Relaxed surfaces of ZnAlBS4 (I-4)

Miller indices refer to the conventional cell with roughly a = 5.4 Å, c = 9.2 Å. A slab's termination, or an adsorbate's site, needn't be the most stable one. Unless it was free, the lattice is the bulk crystal's, which may come from another functional.

A (103) slab (4 Al, 4 B, 16 S and 4 Zn atoms), relaxed in r2SCAN with the first 12 atoms held:
28
Lattice="5.3507 0 0 -2.6753 9.2409 0 0 0 24.2924" pbc="T T F"
Al 0 2.27 10.171
S 1.14 4.19 10.552
B 0 5.729 10.834
S 1.196 7.218 11.144
Zn 0 9.187 11.497
S 4.211 1.621 12.018
S -1.196 5.238 12.274
Al 2.675 6.864 12.823
S -1.536 8.784 13.204
B 0 1.081 13.486
S 1.196 2.57 13.796
Zn 0 4.54 14.149
S 1.686 5.44 6.861
S 1.003 8.957 7.486
Al 0.483 6.827 7.933
B 2.919 0.964 8.516
S 3.845 2.577 8.462
Zn 2.582 4.586 8.741
S -1.131 6.259 9.372
S 1.445 0.59 9.556
S 1.528 6.248 14.669
S 4.158 0.608 14.906
Al 2.616 2.212 15.585
B 2.946 5.843 15.84
S 3.811 4.188 15.878
Zn -2.244 9.209 16.475
S -1.71 7.042 16.905
S 1.704 1.517 17.404

A (110) slab (8 Al, 8 B, 32 S and 8 Zn atoms), relaxed in r2SCAN:
56
Lattice="7.567 0 0 0 9.1602 0 0 0 29.1542" pbc="T T F"
S 3.805 5.94 7.053
B 5.172 6.956 7.539
S 5.181 8.848 7.718
S 6.881 6.449 7.823
S 1.908 3.172 8.418
Al 3.621 4.489 8.792
Zn 0.085 4.362 8.991
Al 7.093 8.421 9.011
Zn 3.454 0.225 9.118
S 5.58 3.223 9.075
S 1.772 7.907 9.169
S 7.145 0.977 10.565
B 5.633 2.212 10.718
S 3.587 5.854 10.679
B 1.935 6.838 10.806
S 0.281 5.825 10.881
S 3.915 1.373 10.967
S 5.783 3.236 12.381
S 1.953 7.841 12.461
Zn 3.837 4.543 12.593
Zn 0.026 9.138 12.641
Al 0.033 4.548 12.725
Al 3.789 9.125 12.751
S 1.879 3.267 12.924
S 5.65 7.856 12.935
S 0.25 1.249 14.579
S 3.544 1.235 14.598
B 1.905 2.256 14.575
S 4.023 5.815 14.556
S 7.317 5.829 14.575
B 5.662 6.836 14.58
S 1.917 3.276 16.219
S 5.688 7.847 16.23
Al 3.778 4.545 16.403
Al 7.534 9.128 16.43
Zn 7.541 4.558 16.514
Zn 3.73 9.123 16.562
S 5.614 3.261 16.693
S 1.784 7.816 16.773
S 3.652 5.953 18.187
S 7.286 1.245 18.273
B 5.632 2.258 18.348
B 1.934 6.792 18.436
S 3.98 1.274 18.476
S 0.422 5.557 18.589
S 5.795 3.327 19.985
Zn 4.113 4.805 20.037
Al 0.474 3.841 20.143
S 1.987 7.803 20.079
Zn 7.482 8.942 20.163
Al 3.946 9.069 20.362
S 5.659 7.752 20.736
S 0.686 1.869 21.331
S 2.386 4.268 21.437
B 2.395 2.376 21.615
S 3.762 1.36 22.101

A (101) slab (3 Al, 3 B, 12 S and 3 Zn atoms), relaxed in r2SCAN with the first 7 atoms held:
21
Lattice="5.3507 0 0 -2.6753 5.3042 0 0 0 27.1216" pbc="T T F"
S 3.872 0.723 11.59
B 0 4.583 12.066
S 1.14 3.11 12.591
Al 0 1.256 13.221
S -1.196 4.878 13.558
S 4.211 1.618 15.145
Zn 0 5.211 15.531
S -1.585 3.518 7.102
S 3.86 0.512 7.796
B 3.013 2.082 7.922
Al 0.025 4.045 8.527
S 1.441 2.23 8.942
S -1.114 4.316 10.542
Zn 2.671 2.627 10.857
S 1.174 3.345 16.291
B -0.021 1.867 16.667
S 1.143 0.423 17.258
Al 2.636 3.921 17.927
S 4.086 2.139 18.181
Zn 0.205 3.154 19.407
S 1.947 4.162 20.039

A (102) slab (6 Al, 6 B, 24 S and 6 Zn atoms), relaxed in r2SCAN with the first 14 atoms held:
42
Lattice="5.3507 0 0 0 14.0865 0 0 0 23.0687" pbc="T T F"
S 1.479 1.278 10.449
Al 0 2.978 10.683
S 1.14 4.936 10.696
B 0 6.5 10.683
S 1.196 8.021 10.707
Zn 0 10.022 10.683
S 1.536 11.765 10.879
S 4.154 6.289 12.189
Zn 2.675 0.946 12.423
Al 2.675 7.989 12.423
S 3.815 9.947 12.435
B 2.675 11.511 12.423
S 3.872 13.032 12.447
S 4.211 2.689 12.619
S 1.736 5.593 6.806
S 0.976 9.089 6.774
S 1.672 1.738 7.293
S 1.185 12.065 7.272
Al 0.47 7.075 7.628
B 0.252 10.489 7.598
Zn 0.289 0.119 7.783
S 4.125 10.291 8.683
Zn 2.582 4.944 8.784
B 2.627 1.556 8.874
S 3.879 3.029 8.957
Al 2.72 12.071 8.981
S 3.788 14.014 9.006
S 4.22 6.771 9.159
S 1.487 11.271 13.905
S 1.151 3.956 14.098
Zn 0.091 5.989 14.107
S 1.16 0.824 14.182
B 0.002 2.324 14.193
Al 5.288 12.96 14.286
S 1.542 7.754 14.37
Al 3.102 3.921 15.05
B 2.972 7.535 15.545
Zn 3.091 10.932 15.551
S 4.274 2.257 15.745
S 3.845 5.895 15.862
S 4.432 12.542 16.223
S 3.657 8.875 16.416
